Relaxed structures: R-3c LaAlO3(01-12) on Pnma Cd2GeAs4(001)

2 cells of LaAlO3(01-12) on 1 of Cd2GeAs4(001), with [20-2-1] along [100]; the film is strained by −1.9% and −4.3% in the plane and +2.6% along its normal. The learned potential PET-MAD placed the film on the substrate, for up to three pairs of terminations. DFT then relaxed up to 6 Å on each side of the interface, with the rest of the substrate held and the rest of the film rigid, and the same atoms of each slab alone.

The interface (20 Al, 32 As, 16 Cd, 8 Ge, 20 La and 60 O atoms), relaxed in r2SCAN+rVV10:
156
Lattice="7.2303 0 0 0 7.4164 0 0 0 60.48" pbc="T T F"
As 0.278 3.783 7.899
As 0.272 7.347 7.896
Cd 2.626 0.001 9.032
Cd 2.626 3.703 9.042
Ge 6.765 1.857 9.204
As 6.484 5.564 9.243
As 4.38 1.853 9.777
As 2.921 5.564 10.948
As 0.808 1.851 11.322
Ge 0.538 5.564 11.354
Cd 4.308 0.211 11.977
Cd 4.314 3.505 11.975
As 6.901 3.625 12.549
As 6.898 0.083 12.551
As 3.29 0.098 14.43
As 3.29 3.61 14.43
Cd 0.666 0.19 15.002
Cd 0.666 3.518 15.002
Ge 4.191 5.562 15.606
As 4.443 1.854 15.677
As 6.555 5.562 16.145
As 0.675 1.854 17.171
As 2.787 5.562 17.639
Ge 3.039 1.854 17.71
Cd 6.564 3.898 18.314
Cd 6.564 7.226 18.314
As 3.94 3.806 18.886
As 3.94 7.318 18.886
As 0.325 3.806 20.795
As 0.325 7.318 20.795
Cd 2.949 3.898 21.367
Cd 2.949 7.226 21.367
Ge 6.654 1.854 21.971
As 6.402 5.562 22.042
As 4.29 1.854 22.51
As 2.94 5.562 23.536
As 0.828 1.854 24.004
Ge 0.576 5.562 24.075
Cd 4.281 0.19 24.679
Cd 4.281 3.518 24.679
As 6.905 0.098 25.251
As 6.905 3.61 25.251
As 3.237 0.109 27.12
As 3.205 3.581 27.126
Cd 0.607 0.168 27.732
Cd 0.565 3.411 27.793
Ge 4.213 5.548 28.192
As 4.424 1.852 28.342
As 6.54 5.537 28.814
As 0.598 1.731 29.957
As 2.862 5.603 30.29
Ge 2.987 1.829 30.351
Cd 6.596 6.908 31.164
Cd 7.155 4.048 31.3
As 4.142 3.796 31.386
As 3.931 7.369 31.609
O 3.585 3.855 33.067
O 0.113 0.084 33.178
La 1.879 5.727 33.441
La 5.714 1.853 33.458
O 5.616 3.716 34.98
Al 3.784 3.792 35.033
O 1.992 0.023 35.112
Al 0.164 0.07 35.093
O 3.813 1.911 35.065
O 5.562 0.151 35.218
O 0.153 1.964 35.184
O 1.943 3.868 35.165
O 0.171 5.624 35.195
O 3.763 5.675 35.15
Al 3.767 0.092 35.295
Al 0.147 3.804 35.299
La 1.964 1.951 37.004
O 3.856 3.766 37.032
La 5.572 5.661 37.02
O 0.226 0.078 37.069
O 3.71 0.127 37.119
La 5.579 1.931 37.119
O 0.077 3.812 37.117
La 1.968 5.64 37.106
O 1.971 3.67 38.908
O 5.583 7.377 38.923
Al 0.161 0.094 39.014
Al 3.778 0.088 39.037
O 0.043 1.943 38.994
Al 0.165 3.795 39.036
Al 3.776 3.799 39.014
O 3.66 5.647 38.98
O 1.97 0.202 39.107
O 3.886 1.947 39.064
O 5.585 3.91 39.107
O 0.271 5.655 39.064
La 1.98 1.938 40.95
La 5.595 5.646 40.95
O 0.087 0.137 40.955
O 3.859 0.055 40.954
La 5.586 1.959 40.959
O 0.244 3.763 40.954
O 3.703 3.845 40.955
La 1.971 5.668 40.959
O 3.678 1.953 42.845
O 5.593 3.695 42.802
O 0.063 5.661 42.845
O 1.978 7.404 42.802
Al 0.17 0.099 42.894
Al 3.785 0.099 42.894
O 0.278 1.954 42.943
Al 0.17 3.807 42.894
Al 3.785 3.808 42.894
O 3.893 5.662 42.943
O 5.592 0.209 42.986
O 1.977 3.917 42.986
O 0.251 0.062 44.833
O 3.709 0.144 44.833
La 5.601 1.945 44.829
La 1.978 1.966 44.837
O 3.866 3.77 44.833
O 0.094 3.852 44.833
La 1.986 5.653 44.829
La 5.593 5.675 44.837
O 0.07 1.96 46.724
O 1.985 3.702 46.68
O 3.685 5.668 46.724
O 5.6 7.41 46.68
Al 0.177 0.106 46.773
Al 3.792 0.106 46.773
O 3.9 1.961 46.822
Al 0.177 3.815 46.773
Al 3.792 3.814 46.773
O 0.284 5.669 46.822
O 1.984 0.216 46.865
O 5.599 3.924 46.865
O 3.886 0.052 48.655
O 0.088 0.158 48.742
La 5.603 1.976 48.682
O 0.271 3.761 48.655
O 3.703 3.866 48.742
La 1.988 5.684 48.682
La 2.001 1.944 48.772
La 5.616 5.652 48.772
Al 3.815 0.098 50.451
Al 0.2 3.807 50.451
O 2.018 0.031 50.567
O 3.792 1.932 50.578
O 5.633 3.74 50.567
O 0.177 5.64 50.578
O 0.162 2.008 50.721
O 3.777 5.716 50.721
Al 0.156 0.14 50.81
O 5.554 0.215 50.808
Al 3.771 3.848 50.81
O 1.939 3.924 50.808
La 5.488 2.094 52.36
La 1.873 5.802 52.36
O 4.01 3.628 52.643
O 0.395 7.336 52.643

The strained slab of R-3c LaAlO3(01-12) alone (20 Al, 20 La and 60 O atoms), relaxed in r2SCAN+rVV10:
100
Lattice="7.2303 0 0 0 7.4164 0 0 0 33.6" pbc="T T F"
O 7.143 0.277 7.034
O 3.526 3.987 7.033
La 5.649 1.835 7.329
La 2.033 5.544 7.329
O 5.628 3.707 8.838
O 2.013 7.416 8.84
Al 0.169 0.065 8.858
Al 3.784 3.773 8.856
O 3.808 1.89 8.953
O 0.192 5.598 8.954
O 5.545 0.131 9.133
O 0.142 1.965 9.108
O 1.93 3.839 9.133
O 3.757 5.674 9.108
Al 3.748 0.087 9.227
Al 0.133 3.796 9.227
O 0.262 0.033 10.933
La 1.947 1.953 10.906
O 3.877 3.741 10.933
La 5.562 5.661 10.906
O 3.657 0.14 11.023
La 5.574 1.921 11
O 0.041 3.848 11.023
La 1.958 5.629 11
O 1.961 3.668 12.796
O 5.577 7.377 12.796
Al 0.159 0.084 12.9
Al 3.766 0.087 12.936
O 0.039 1.936 12.872
Al 0.151 3.795 12.936
Al 3.774 3.792 12.9
O 3.654 5.645 12.872
O 1.962 0.197 13.01
O 3.878 1.942 12.967
O 5.577 3.905 13.01
O 0.263 5.651 12.967
O 3.851 0.05 14.857
O 0.079 0.132 14.857
La 1.971 1.933 14.853
La 5.578 1.955 14.861
O 0.236 3.758 14.857
O 3.694 3.84 14.857
La 5.586 5.641 14.853
La 1.962 5.663 14.861
O 3.67 1.948 16.747
O 5.585 3.691 16.704
O 0.055 5.656 16.747
O 1.97 7.399 16.704
Al 0.162 0.095 16.797
Al 3.777 0.094 16.797
O 0.269 1.949 16.846
Al 0.162 3.803 16.797
Al 3.777 3.803 16.797
O 3.885 5.658 16.846
O 5.584 0.204 16.889
O 1.969 3.912 16.889
O 0.243 0.057 18.736
O 3.701 0.139 18.736
La 5.593 1.94 18.732
La 1.969 1.962 18.74
O 0.086 3.847 18.736
O 3.858 3.765 18.736
La 1.978 5.648 18.732
La 5.584 5.67 18.74
O 0.061 1.955 20.626
O 1.976 3.698 20.583
O 3.677 5.663 20.626
O 5.592 7.406 20.583
Al 0.168 0.102 20.675
Al 3.784 0.102 20.676
O 3.892 1.956 20.725
Al 0.169 3.81 20.676
Al 3.784 3.81 20.675
O 0.276 5.665 20.725
O 1.976 0.211 20.768
O 5.591 3.92 20.768
O 3.878 0.048 22.558
O 0.08 0.153 22.645
La 5.595 1.971 22.585
O 0.263 3.756 22.558
O 3.695 3.861 22.645
La 1.98 5.679 22.585
La 1.993 1.939 22.675
La 5.608 5.648 22.675
Al 3.807 0.094 24.354
Al 0.192 3.802 24.354
O 2.01 0.026 24.469
O 3.784 1.927 24.48
O 5.625 3.735 24.469
O 0.169 5.635 24.48
O 0.154 2.003 24.623
O 3.769 5.712 24.623
Al 0.148 0.135 24.713
O 5.546 0.211 24.711
Al 3.763 3.843 24.713
O 1.931 3.919 24.711
La 5.48 2.09 26.263
La 1.865 5.798 26.263
O 4.002 3.623 26.546
O 0.387 7.332 26.546
